Relaxed point defects in Ag3Hg2In3Te8 (P-4)

Each is one defect in a periodic cell, named by the atoms that it adds and removes. Nearby atoms may have rearranged, and its site needn't be the most stable one. Unless it was free, the lattice is the bulk crystal's, which may come from another functional.

Ag in place of one Te atom (Ag13Hg8In12Te31, charge -1), relaxed in r2SCAN+rVV10:
64
Lattice="-12.9762 0 0 0 -12.9762 0 -6.4881 -6.4881 12.8303" pbc="T T T"
In -9.724 -9.692 0.045
In -3.163 -9.735 0.036
In -3.248 -3.21 0.022
Ag -6.429 -0.009 0.009
Ag -6.558 -6.554 0.138
Ag -0.057 -6.532 0.056
Te -11.439 -4.743 1.487
Te -11.354 -11.379 1.631
Te -4.882 -11.321 1.614
Te -4.829 -4.929 1.605
Te -8.051 -1.654 1.559
Te -1.578 -1.595 1.64
Te -1.469 -8.212 1.752
Te -8.241 -8.046 1.797
Ag -6.342 -3.188 3.133
In -9.67 -13.042 3.207
In -3.211 -12.907 3.214
Ag -6.487 -9.712 3.198
In -3.14 -6.482 3.253
In -9.832 -6.194 3.277
Ag -13.051 -3.295 3.259
Ag -12.786 -9.844 3.441
Te -11.371 -14.628 4.792
Te -4.855 -14.541 4.809
Te -8.103 -11.338 4.776
Te -4.896 -8.069 4.791
Te -7.963 -4.732 4.792
Te -14.431 -5.033 4.922
Te -14.608 -11.349 4.955
Hg -10.479 -9.754 5.209
Hg -11.807 -6.546 5.151
Ag -12.884 -8.97 6.125
Hg -16.132 -3.264 6.331
Hg -6.545 -12.97 6.499
Hg -6.614 -6.551 6.54
Hg -9.746 -3.302 6.512
Hg -12.846 -12.98 6.583
Hg -3.358 -9.612 6.589
Te -8.31 -8.297 7.849
Te -11.428 -5.062 7.921
Te -4.866 -4.851 8.019
Te -14.584 -14.618 8.109
Te -11.24 -11.266 8.094
Te -14.493 -8.004 8.074
Te -8.195 -14.541 8.17
Te -4.888 -11.389 8.17
Ag -9.688 -6.551 9.495
In -12.888 -16.31 9.583
In -6.5 -16.231 9.639
In -6.604 -9.641 9.583
Ag -16.198 -6.342 9.639
Ag -16.212 -13.02 9.682
In -13.006 -9.8 9.678
Ag -9.829 -12.941 9.791
Te -17.853 -7.995 11.141
Te -8.13 -17.918 11.208
Te -11.344 -8.078 11.216
Te -14.547 -17.843 11.304
Te -17.878 -14.578 11.276
Te -11.417 -14.624 11.342
Te -14.597 -11.442 11.311
Te -8.088 -11.351 11.294
In -16.242 -9.666 12.734
Ag -19.458 -19.443 12.829

Ag in place of one Te atom (Ag13Hg8In12Te31, charge -3), loosely relaxed in r2SCAN+rVV10:
64
Lattice="-12.9762 0 0 0 -12.9762 0 -6.4881 -6.4881 12.8303" pbc="T T T"
In -3.312 -9.703 0.011
In -9.561 -9.593 0.012
Ag -12.855 -6.331 0.044
In -3.216 -3.147 0.023
Ag -12.989 -12.855 0.132
In -9.785 -3.152 0.115
Te -7.851 -7.952 1.453
Te -1.656 -7.985 1.505
Te -4.842 -4.799 1.629
Te -8.047 -1.512 1.642
Te -4.894 -11.346 1.685
Te -11.285 -11.185 1.73
Te -11.287 -4.829 1.726
Te -1.524 -1.618 1.706
Ag -13.51 -9.921 3.066
Ag -6.656 -9.754 3.191
Ag -6.567 -3.28 3.202
In -9.67 -12.95 3.344
In -3.28 -13.031 3.258
In -9.897 -6.843 3.34
In -3.214 -6.415 3.3
Ag -13.068 -3.407 3.318
Ag -10.845 -9.328 3.802
Te -8.204 -4.882 4.734
Te -4.922 -14.668 4.822
Te -11.382 -14.624 4.818
Te -4.935 -8.104 4.769
Te -14.739 -11.422 4.969
Te -8.324 -11.115 4.955
Te -14.399 -5.145 5.009
Hg -12.97 -7.907 5.066
Hg -6.469 -12.762 6.216
Hg -16.022 -3.273 6.264
Hg -6.526 -6.342 6.42
Hg -12.86 -12.936 6.536
Hg -10.47 -8.996 6.494
Hg -16.252 -9.465 6.646
Hg -9.759 -3.353 6.593
Te -11.562 -5.064 7.849
Te -8.014 -14.555 7.998
Te -14.403 -7.924 8.027
Te -14.629 -14.551 8.112
Te -4.888 -11.294 8.138
Te -8.125 -8.015 8.081
Te -4.788 -4.841 8.073
Te -11.324 -11.372 8.261
In -12.929 -16.291 9.527
In -6.473 -16.222 9.634
Ag -9.545 -12.97 9.642
Ag -16.175 -6.533 9.606
Ag -9.784 -6.308 9.555
Ag -16.244 -12.921 9.687
In -13.07 -9.723 9.675
In -6.491 -9.561 9.686
Te -11.294 -14.598 11.095
Te -14.578 -17.862 11.234
Te -11.338 -8.041 11.216
Te -8.119 -17.841 11.288
Te -17.86 -14.557 11.287
Te -14.652 -11.312 11.343
Te -8.051 -11.295 11.294
Te -17.835 -7.931 11.337
Ag -12.753 -12.844 12.65
Ag -12.919 -19.407 12.816

Ag in place of one Te atom (Ag13Hg8In12Te31, charge -2, atomic moments summing to 0.6 μB), relaxed in r2SCAN+rVV10:
64
Lattice="-12.9762 0 0 0 -12.9762 0 -6.4881 -6.4881 12.8303" pbc="T T T"
Ag -6.421 -12.96 0.009
Ag -12.964 -12.918 0.037
In -3.175 -9.696 0.014
In -3.247 -3.199 0.03
In -9.701 -9.693 0.056
Ag -12.989 -6.452 0.082
Ag -6.475 -6.516 0.083
Te -11.36 -4.741 1.549
Te -4.877 -11.296 1.608
Te -4.832 -4.888 1.641
Te -8.048 -1.6 1.59
Te -11.358 -11.331 1.687
Te -1.506 -8.16 1.723
Te -8.146 -8.036 1.705
Te -1.561 -1.61 1.654
In -3.249 -12.938 3.188
Ag -6.507 -9.715 3.21
Ag -6.449 -3.23 3.183
In -9.657 -12.994 3.262
In -3.149 -6.44 3.298
Ag -13.038 -3.32 3.278
Ag -12.952 -9.844 3.449
In -9.874 -6.409 3.375
Hg -12.297 -7.167 4.519
Te -11.352 -14.63 4.81
Te -4.88 -14.567 4.798
Te -8.071 -11.328 4.844
Te -4.9 -8.064 4.804
Te -8.036 -4.793 4.83
Te -14.654 -11.433 4.982
Hg -10.356 -9.528 4.994
Te -14.369 -5.077 4.971
Hg -16.059 -3.234 6.247
Ag -12.771 -9.328 6.285
Hg -6.464 -12.95 6.492
Hg -12.835 -13.052 6.628
Hg -16.285 -9.578 6.591
Hg -6.576 -6.51 6.587
Hg -9.766 -3.339 6.574
Te -8.301 -8.252 7.885
Te -11.527 -5.06 7.889
Te -14.443 -7.979 8.048
Te -4.828 -4.798 8.022
Te -8.147 -14.543 8.141
Te -11.286 -11.194 8.059
Te -14.601 -14.608 8.167
Te -4.863 -11.338 8.197
Ag -9.73 -6.473 9.468
In -12.855 -16.297 9.6
In -6.585 -9.588 9.608
Ag -16.183 -6.364 9.603
In -6.494 -16.238 9.653
Ag -16.229 -12.999 9.726
Ag -9.762 -12.885 9.698
In -13.041 -9.769 9.722
Te -8.137 -17.912 11.224
Te -11.331 -8.057 11.223
Te -17.84 -7.953 11.176
Te -14.549 -17.838 11.289
Te -17.89 -14.578 11.307
Te -11.359 -14.561 11.273
Te -14.612 -11.407 11.348
Te -8.081 -11.325 11.293
In -16.251 -9.627 12.788

Ag in place of one In atom (Ag13Hg8In11Te32, charge -2), relaxed in r2SCAN+rVV10:
64
Lattice="-12.9762 0 0 0 -12.9762 0 -6.4881 -6.4881 12.8303" pbc="T T T"
Te -4.884 -4.863 1.537
Te -8.093 -1.626 1.548
Te -11.383 -11.362 1.595
Te -4.873 -11.35 1.596
Te -8.1 -8.109 1.596
Te -1.596 -8.107 1.601
Te -11.395 -4.893 1.592
Te -1.587 -1.605 1.604
Ag -6.493 -9.729 3.141
Ag -12.977 -3.249 3.139
Ag -6.488 -3.247 3.122
In -9.721 -13.006 3.172
In -3.224 -12.961 3.206
Ag -12.979 -9.735 3.194
In -9.756 -6.5 3.204
In -3.26 -6.454 3.171
Te -11.392 -14.619 4.745
Te -8.083 -11.346 4.732
Te -4.902 -8.112 4.734
Te -14.567 -4.845 4.75
Te -4.904 -14.61 4.754
Te -14.578 -11.344 4.804
Te -11.383 -8.114 4.799
Te -8.083 -4.848 4.752
Hg -16.203 -16.199 6.405
Hg -6.484 -12.939 6.421
Hg -9.807 -9.851 6.446
Hg -6.499 -6.497 6.419
Hg -9.761 -3.25 6.408
Hg -12.861 -12.899 6.465
Hg -16.159 -9.591 6.451
Hg -13.106 -6.552 6.472
Te -8.141 -8.103 8.049
Te -14.599 -14.553 8.06
Te -8.123 -14.573 8.059
Te -4.816 -11.365 8.059
Te -11.338 -4.92 8.066
Te -4.827 -4.901 8.069
Te -11.354 -11.353 8.159
Te -14.576 -8.132 8.166
In -12.975 -16.226 9.618
In -6.479 -16.223 9.604
Ag -9.734 -12.974 9.642
In -6.484 -9.733 9.618
Ag -16.206 -6.509 9.648
Ag -16.216 -12.968 9.698
Ag -12.962 -9.737 9.687
Ag -9.722 -6.502 9.696
Te -8.073 -17.86 11.243
Te -17.872 -14.574 11.24
Te -11.38 -14.557 11.248
Te -14.571 -11.376 11.2
Te -8.112 -11.357 11.247
Te -11.384 -8.076 11.196
Te -14.571 -17.883 11.261
Te -17.845 -8.104 11.254
In -16.224 -16.225 12.813
In -9.731 -16.212 12.808
Ag -13.04 -12.953 12.812
Ag -6.517 -12.967 12.813
In -16.184 -9.83 12.775
In -9.771 -9.629 12.77
Ag -19.454 -6.499 12.822
Ag -12.911 -6.507 12.818

Hg in place of one Te atom (Ag12Hg9In12Te31, charge -2), loosely relaxed in r2SCAN+rVV10:
64
Lattice="-12.9762 0 0 0 -12.9762 0 -6.4881 -6.4881 12.8303" pbc="T T T"
In -9.662 -9.658 0.049
Ag -12.903 -6.402 0.024
In -3.206 -3.157 0.004
Ag -12.896 -12.76 0.189
Te -7.816 -8.044 1.417
Te -11.313 -4.72 1.536
Te -4.851 -11.356 1.623
Te -1.603 -8.024 1.567
Te -4.838 -4.804 1.604
Te -1.512 -1.594 1.64
Te -8.06 -1.493 1.617
Te -11.345 -11.125 1.828
In -9.56 -6.417 2.933
Ag -6.521 -3.218 3.141
In -3.259 -13.033 3.217
Ag -6.519 -9.754 3.177
In -9.679 -12.902 3.31
Ag -13.322 -9.739 3.31
In -3.188 -6.389 3.263
Ag -13.034 -3.342 3.254
Hg -11.091 -8.136 4.203
Te -8.11 -4.801 4.745
Te -4.864 -14.683 4.783
Te -11.37 -14.614 4.778
Te -4.891 -8.096 4.758
Te -14.705 -11.447 4.936
Te -8.107 -11.244 4.893
Te -14.367 -5.086 4.936
Hg -13.432 -8.009 5.626
Hg -6.479 -12.972 6.335
Hg -10.202 -9.559 6.336
Hg -16.024 -3.296 6.278
Hg -6.557 -6.473 6.421
Hg -12.924 -13.026 6.519
Hg -9.882 -3.387 6.542
Hg -3.394 -9.713 6.564
Te -11.599 -5.119 7.878
Te -8.108 -14.627 8.011
Te -8.195 -8.081 8.043
Te -4.837 -4.832 7.995
Te -14.636 -14.597 8.133
Te -11.353 -11.454 8.229
Te -4.953 -11.4 8.191
Te -14.694 -8.066 8.203
Ag -9.767 -6.34 9.549
In -12.91 -16.304 9.557
In -6.483 -16.241 9.624
Ag -16.225 -12.962 9.715
Ag -9.559 -12.979 9.665
In -13.021 -9.755 9.661
In -6.522 -9.572 9.665
Ag -16.29 -6.329 9.704
Te -11.278 -14.614 11.127
Te -11.332 -8.057 11.191
Te -8.085 -17.886 11.271
Te -14.568 -17.844 11.283
Te -17.866 -14.582 11.278
Te -14.612 -11.347 11.315
Te -8.058 -11.309 11.28
Te -17.893 -7.909 11.298
Ag -12.743 -12.86 12.662
Ag -12.893 -19.438 12.803
In -9.714 -16.199 12.828
In -16.205 -9.558 12.803

Hg in place of one Te atom (Ag12Hg9In12Te31, charge -1, atomic moments summing to 0.6 μB), relaxed in r2SCAN+rVV10:
64
Lattice="-12.9762 0 0 0 -12.9762 0 -6.4881 -6.4881 12.8303" pbc="T T T"
In -9.682 -9.666 0.014
Ag -12.934 -6.422 0.029
In -9.731 -3.174 0.021
In -3.237 -3.161 0.001
Ag -12.927 -12.819 0.149
Te -7.904 -8.049 1.464
Te -4.876 -11.367 1.595
Te -1.66 -8.019 1.559
Te -11.324 -4.836 1.621
Te -4.912 -4.797 1.566
Te -1.551 -1.593 1.633
Te -8.1 -1.52 1.611
Te -11.371 -11.149 1.77
Ag -6.491 -9.724 3.143
In -9.582 -6.481 3.117
Ag -6.54 -3.204 3.145
In -3.264 -12.999 3.217
In -3.265 -6.362 3.219
Ag -13.029 -3.318 3.209
In -9.74 -12.925 3.274
Ag -13.201 -9.66 3.263
Hg -10.873 -8.45 4.492
Te -4.885 -14.659 4.778
Te -11.368 -14.638 4.773
Te -8.009 -11.347 4.806
Te -4.885 -8.11 4.754
Te -8.098 -4.777 4.798
Te -14.679 -11.371 4.862
Te -14.493 -4.966 4.884
Hg -13.452 -7.733 5.321
Hg -12.981 -13.023 6.409
Hg -6.452 -13.02 6.436
Hg -6.473 -6.443 6.386
Hg -16.125 -3.251 6.379
Hg -9.66 -9.775 6.576
Hg -16.272 -9.651 6.575
Hg -9.855 -3.345 6.588
Te -11.614 -5.097 7.828
Te -14.625 -14.556 8.123
Te -8.138 -14.585 8.082
Te -11.391 -11.407 8.128
Te -14.573 -7.972 8.075
Te -8.12 -7.976 8.138
Te -4.828 -4.863 8.074
Te -4.906 -11.354 8.154
In -12.93 -16.311 9.537
In -6.494 -16.232 9.644
In -13.03 -9.689 9.623
Ag -9.849 -6.278 9.57
Ag -16.24 -12.952 9.702
Ag -9.686 -12.929 9.675
In -6.497 -9.626 9.7
Ag -16.234 -6.464 9.689
Te -11.343 -14.616 11.142
Te -11.345 -8.044 11.192
Te -14.585 -17.851 11.261
Te -8.101 -17.883 11.27
Te -17.873 -14.562 11.268
Te -14.606 -11.335 11.265
Te -8.087 -11.333 11.285
Te -17.867 -7.971 11.329
Ag -12.839 -12.9 12.684
In -9.746 -16.203 12.815
Ag -12.942 -6.479 12.8

Hg in place of one In atom (Ag12Hg9In11Te32, charge -1), relaxed in r2SCAN+rVV10:
64
Lattice="-12.9762 0 0 0 -12.9762 0 -6.4881 -6.4881 12.8303" pbc="T T T"
Ag -12.963 -12.973 0.008
Ag -6.488 -6.494 0.015
Te -11.399 -11.364 1.584
Te -4.891 -11.368 1.587
Te -8.06 -8.099 1.596
Te -1.593 -8.107 1.598
Te -11.369 -4.887 1.594
Te -4.884 -4.867 1.582
Te -8.091 -1.609 1.599
Te -1.594 -1.62 1.587
Ag -12.979 -9.758 3.149
Ag -6.489 -9.724 3.147
Ag -12.972 -3.251 3.146
Ag -6.487 -3.24 3.146
In -9.784 -12.953 3.163
In -3.242 -12.978 3.19
In -9.68 -6.507 3.172
In -3.244 -6.486 3.192
Te -8.09 -11.346 4.743
Te -11.386 -8.117 4.74
Te -11.389 -14.618 4.762
Te -4.899 -14.611 4.766
Te -14.577 -11.344 4.772
Te -4.901 -8.118 4.765
Te -14.57 -4.846 4.768
Te -8.077 -4.834 4.767
Hg -16.224 -16.21 6.426
Hg -9.737 -16.21 6.403
Hg -12.981 -12.985 6.42
Hg -6.511 -12.964 6.413
Hg -9.738 -9.723 6.381
Hg -3.253 -9.723 6.403
Hg -12.958 -6.482 6.411
Hg -6.486 -6.461 6.419
Te -14.601 -14.577 8.09
Te -8.13 -14.578 8.068
Te -11.317 -11.387 8.073
Te -4.837 -11.385 8.068
Te -14.602 -8.091 8.06
Te -8.124 -8.085 8.066
Te -11.31 -4.899 8.073
Te -4.834 -4.901 8.094
In -6.462 -16.186 9.649
In -12.971 -9.74 9.629
In -6.481 -9.734 9.626
In -12.986 -16.27 9.653
Ag -16.23 -12.982 9.673
Ag -9.724 -12.983 9.676
Ag -16.183 -6.493 9.675
Ag -9.724 -6.493 9.678
Te -14.573 -17.888 11.244
Te -8.081 -17.868 11.243
Te -11.371 -14.574 11.239
Te -17.872 -14.543 11.233
Te -14.576 -11.39 11.247
Te -8.088 -11.379 11.25
Te -17.852 -8.082 11.236
Te -11.371 -8.082 11.246
Hg -16.224 -16.205 12.809
In -9.729 -16.222 12.817
Ag -6.488 -12.979 12.826
In -16.219 -9.734 12.826
In -9.729 -9.728 12.815
Ag -12.989 -6.484 12.824

In in place of one Te atom (Ag12Hg8In13Te31, charge +1), loosely relaxed in r2SCAN+rVV10:
64
Lattice="-12.9762 0 0 0 -12.9762 0 -6.4881 -6.4881 12.8303" pbc="T T T"
Ag -6.425 -12.93 0.037
In -3.2 -9.765 0.009
Ag -6.472 -6.468 0.004
Ag -12.872 -12.886 0.072
Te -11.44 -4.673 1.411
Te -1.531 -8.063 1.589
Te -8.143 -8.022 1.619
Te -4.853 -4.865 1.572
Te -8.048 -1.588 1.602
Te -1.582 -1.549 1.582
Te -11.26 -11.27 1.676
Te -4.865 -11.313 1.666
In -10.016 -6.392 3.032
Ag -13.162 -9.925 3.054
Ag -6.569 -9.71 3.135
Ag -12.989 -3.187 3.135
In -3.214 -12.955 3.236
In -3.237 -6.49 3.191
Ag -6.47 -3.266 3.156
In -9.643 -12.975 3.266
Te -8.171 -4.911 4.633
In -11.496 -8.202 4.663
Te -4.936 -8.078 4.74
Te -14.543 -4.83 4.73
Te -11.386 -14.589 4.763
Te -4.905 -14.596 4.77
Te -14.552 -11.356 4.911
Te -8.12 -11.26 4.853
Hg -9.677 -3.238 6.316
Hg -3.278 -16.178 6.443
Hg -6.508 -12.92 6.436
Hg -10.206 -9.818 6.365
Hg -3.417 -9.734 6.376
Hg -6.617 -6.449 6.385
Hg -12.859 -12.968 6.527
Hg -13.15 -6.373 6.562
Te -8.214 -8.195 7.917
Te -14.553 -8.247 8.036
Te -11.233 -4.955 8.037
Te -4.846 -4.958 8.015
Te -14.583 -14.608 8.084
Te -8.099 -14.628 8.055
Te -4.841 -11.39 8.14
Te -11.248 -11.579 8.332
Ag -16.116 -6.518 9.531
In -12.943 -16.293 9.6
In -6.451 -16.272 9.605
In -6.521 -9.656 9.584
Ag -9.616 -6.565 9.633
Ag -16.174 -12.99 9.679
In -12.888 -9.798 9.697
Ag -9.565 -13.167 9.855
Te -14.561 -17.919 11.232
Te -17.852 -14.585 11.211
Te -8.062 -11.321 11.25
Te -11.348 -8.032 11.244
Te -17.854 -7.95 11.151
Te -8.058 -17.899 11.253
Te -11.396 -14.645 11.299
Te -14.591 -11.36 11.277
In -16.196 -9.58 12.731
In -16.144 -16.171 12.769
Ag -19.423 -12.951 12.77
In -9.715 -9.684 12.817

In in place of one Te atom (Ag12Hg8In13Te31, charge +3), relaxed in r2SCAN+rVV10:
64
Lattice="-12.9762 0 0 0 -12.9762 0 -6.4881 -6.4881 12.8303" pbc="T T T"
Ag -6.528 -12.97 0.018
In -3.234 -3.252 0.014
Ag -12.927 -12.899 0.051
Ag -6.546 -6.484 0.078
Te -11.386 -4.815 1.445
Te -4.875 -11.345 1.524
Te -8.053 -8.229 1.609
Te -1.553 -8.084 1.601
Te -4.907 -4.858 1.604
Te -8.066 -1.628 1.611
Te -1.554 -1.607 1.556
Te -11.348 -11.299 1.655
In -9.285 -6.049 2.71
In -3.3 -13.034 3.086
Ag -13.284 -10.01 3.056
Ag -12.929 -3.235 3.082
In -9.717 -12.99 3.182
Ag -6.387 -9.777 3.175
In -3.248 -6.488 3.153
Ag -6.54 -3.294 3.199
Te -11.379 -14.63 4.715
Te -4.92 -14.618 4.726
Te -8.015 -11.376 4.726
Te -4.892 -8.103 4.735
Te -14.562 -4.806 4.67
Te -14.705 -11.454 4.867
Te -8.113 -4.84 4.868
In -12.368 -9.112 5.65
Hg -3.257 -16.181 6.367
Hg -13.037 -13.171 6.38
Hg -6.466 -13.026 6.45
Hg -3.479 -9.806 6.409
Hg -6.427 -6.504 6.415
Hg -9.799 -16.124 6.458
Hg -9.317 -10.13 6.787
Hg -13.347 -6.091 6.75
Te -14.603 -8.237 8.033
Te -4.817 -4.881 8.034
Te -14.642 -14.615 8.117
Te -8.138 -14.566 8.096
Te -11.438 -11.423 8.059
Te -8.115 -8.032 8.101
Te -11.282 -4.904 8.129
Te -4.895 -11.419 8.166
In -6.476 -16.241 9.614
Ag -16.129 -6.455 9.555
In -12.949 -16.204 9.682
Ag -16.176 -12.959 9.695
Ag -9.728 -12.965 9.687
In -6.477 -9.682 9.699
Ag -9.712 -6.493 9.741
In -12.917 -9.722 9.762
Te -14.576 -17.885 11.236
Te -17.855 -14.558 11.194
Te -8.097 -11.367 11.25
Te -17.835 -7.925 11.177
Te -8.067 -17.862 11.259
Te -11.392 -14.507 11.274
Te -14.584 -11.368 11.284
Te -11.346 -8.042 11.307
In -16.221 -9.591 12.724
In -16.256 -16.217 12.75
In -9.709 -16.177 12.785
Ag -6.486 -13.004 12.767

In in place of one Te atom (Ag12Hg8In13Te31, charge -1), loosely relaxed in r2SCAN+rVV10:
64
Lattice="-12.9762 0 0 0 -12.9762 0 -6.4881 -6.4881 12.8303" pbc="T T T"
Ag -6.411 -12.966 0.035
In -9.643 -9.668 0.004
In -3.211 -9.725 0.008
Ag -12.909 -6.397 0.03
In -3.229 -3.187 0.011
Ag -12.918 -12.791 0.214
Te -7.927 -8.058 1.497
Te -4.835 -11.337 1.641
Te -1.59 -8.015 1.609
Te -4.873 -4.849 1.584
Te -11.326 -4.741 1.551
Te -8.058 -1.58 1.611
Te -1.571 -1.583 1.652
Te -11.259 -11.205 1.791
In -9.812 -6.609 3.014
Ag -13.313 -9.938 3.073
Ag -6.508 -9.736 3.171
Ag -12.99 -3.272 3.201
Ag -6.521 -3.286 3.178
In -9.649 -12.993 3.319
In -3.235 -12.971 3.267
In -3.251 -6.413 3.266
In -11.472 -8.21 4.523
Te -8.165 -4.935 4.682
Te -11.375 -14.624 4.812
Te -4.93 -14.617 4.773
Te -7.981 -11.383 4.843
Te -4.916 -8.097 4.781
Te -14.55 -4.86 4.854
Te -14.605 -11.395 4.965
Hg -9.94 -9.624 6.138
Hg -13.328 -7.185 6.121
Hg -3.219 -16.164 6.367
Hg -6.595 -6.463 6.445
Hg -9.832 -3.455 6.443
Hg -6.511 -13.043 6.519
Hg -3.355 -9.696 6.498
Hg -12.85 -13.002 6.59
Te -11.548 -5.155 7.895
Te -8.182 -8.153 8.04
Te -4.862 -4.859 8.036
Te -8.187 -14.695 8.069
Te -14.608 -14.597 8.138
Te -11.253 -11.368 8.164
Te -4.888 -11.413 8.177
Te -14.81 -8.139 8.317
In -12.926 -16.352 9.56
Ag -9.74 -6.423 9.571
In -6.496 -16.254 9.658
Ag -16.21 -12.993 9.726
Ag -9.646 -12.991 9.688
In -12.97 -9.777 9.656
In -6.511 -9.663 9.666
Ag -16.35 -6.354 9.774
Te -11.317 -14.656 11.164
Te -11.347 -8.061 11.225
Te -14.556 -17.89 11.295
Te -8.088 -17.916 11.284
Te -17.877 -14.587 11.287
Te -14.579 -11.381 11.3
Te -8.086 -11.357 11.289
Te -17.947 -7.978 11.339
Ag -12.816 -12.951 12.715
In -16.201 -9.632 12.785

In in place of one Te atom (Ag12Hg8In13Te31, charge -3), relaxed in r2SCAN+rVV10:
64
Lattice="-12.9762 0 0 0 -12.9762 0 -6.4881 -6.4881 12.8303" pbc="T T T"
In -9.792 -3.191 0.033
In -3.233 -3.235 0.007
In -9.653 -9.68 0.061
Ag -12.92 -6.438 0.096
Te -11.298 -11.533 1.439
Te -4.925 -11.337 1.608
Te -1.627 -8.14 1.557
Te -8.016 -8.035 1.596
Te -4.836 -4.904 1.604
Te -8.055 -1.59 1.587
Te -11.288 -4.844 1.655
Te -1.596 -1.653 1.672
Ag -13.275 -10.234 2.838
Ag -6.484 -3.277 3.11
In -3.314 -12.998 3.195
Ag -6.586 -9.769 3.208
Ag -13.026 -3.371 3.239
In -9.675 -12.968 3.252
In -3.179 -6.487 3.265
In -9.825 -6.64 3.475
In -11.81 -8.457 4.148
Te -11.383 -14.626 4.769
Te -4.95 -14.622 4.761
Te -14.683 -11.439 4.847
Te -4.924 -8.11 4.774
Te -8.031 -4.802 4.798
Te -8.235 -11.233 4.876
Te -14.464 -5.029 4.932
Hg -10.137 -9.191 6.188
Hg -12.334 -6.811 6.239
Hg -3.188 -3.272 6.229
Hg -6.495 -12.845 6.29
Hg -9.667 -16.186 6.459
Hg -12.893 -12.961 6.502
Hg -16.18 -9.575 6.495
Hg -6.486 -6.419 6.505
Te -14.652 -14.575 8.045
Te -8.047 -14.488 8.079
Te -4.813 -11.37 8.065
Te -11.314 -11.294 8.093
Te -8.112 -8.104 8.076
Te -14.522 -7.986 8.092
Te -11.317 -4.818 8.115
Te -4.78 -4.826 8.104
In -12.977 -16.167 9.617
In -6.471 -16.195 9.643
Ag -9.686 -12.882 9.624
In -13.051 -9.767 9.639
In -6.471 -9.72 9.613
Ag -9.7 -6.47 9.649
Ag -16.219 -12.981 9.686
Ag -16.187 -6.484 9.677
Te -11.354 -14.478 11.168
Te -17.869 -8.052 11.22
Te -11.355 -8.103 11.222
Te -14.557 -17.831 11.251
Te -8.127 -17.813 11.265
Te -17.847 -14.565 11.303
Te -14.629 -11.363 11.306
Te -8.052 -11.372 11.287
In -9.827 -16.158 12.795
Ag -12.94 -12.951 12.803
Ag -6.627 -6.565 12.773
Ag -12.942 -6.481 12.803

In in place of one Te atom (Ag12Hg8In13Te31, charge -2, atomic moments summing to 0.6 μB), relaxed in r2SCAN+rVV10:
64
Lattice="-12.9762 0 0 0 -12.9762 0 -6.4881 -6.4881 12.8303" pbc="T T T"
In -9.646 -9.68 0.013
In -3.247 -9.681 0.007
Ag -12.903 -6.412 0.036
Ag -12.992 -12.92 0.055
Te -7.935 -8.054 1.501
Te -11.283 -11.373 1.595
Te -4.871 -11.33 1.617
Te -1.575 -8.062 1.596
Te -4.839 -4.861 1.6
Te -11.304 -4.784 1.582
Te -8.033 -1.574 1.587
Te -1.576 -1.607 1.637
Ag -13.234 -10.028 2.995
Ag -6.508 -3.277 3.148
In -3.268 -12.986 3.215
Ag -6.551 -9.759 3.184
In -9.777 -6.628 3.155
Ag -13.012 -3.314 3.195
In -9.652 -12.977 3.265
In -3.201 -6.444 3.267
In -11.623 -8.281 4.328
Te -8.105 -4.882 4.717
Te -11.378 -14.622 4.764
Te -4.935 -14.614 4.754
Te -4.91 -8.11 4.765
Te -14.63 -11.407 4.878
Te -8.137 -11.279 4.852
Te -14.522 -4.901 4.882
Hg -10.069 -9.395 6.217
Hg -12.869 -6.955 6.273
Hg -3.211 -3.208 6.324
Hg -6.501 -12.917 6.363
Hg -6.534 -6.454 6.445
Hg -9.755 -3.332 6.422
Hg -12.878 -12.982 6.515
Hg -16.25 -9.655 6.483
Te -8.108 -14.594 8.03
Te -11.429 -4.973 8.001
Te -14.617 -14.576 8.092
Te -4.859 -11.391 8.109
Te -11.293 -11.35 8.132
Te -8.143 -8.103 8.06
Te -4.835 -4.846 8.053
Te -14.691 -8.073 8.216
In -12.928 -16.235 9.598
In -6.496 -16.225 9.633
Ag -9.636 -12.951 9.625
In -6.491 -9.681 9.629
Ag -9.723 -6.432 9.617
Ag -16.224 -12.988 9.694
In -13.01 -9.779 9.651
Ag -16.281 -6.396 9.725
Te -11.299 -14.555 11.17
Te -11.349 -8.085 11.213
Te -14.546 -17.854 11.255
Te -8.11 -17.857 11.27
Te -17.863 -14.583 11.276
Te -14.608 -11.38 11.295
Te -8.065 -11.362 11.269
Te -17.895 -8.023 11.269
Ag -12.84 -12.916 12.739
Ag -12.905 -19.44 12.819
In -9.708 -9.697 12.827
In -16.218 -9.645 12.82
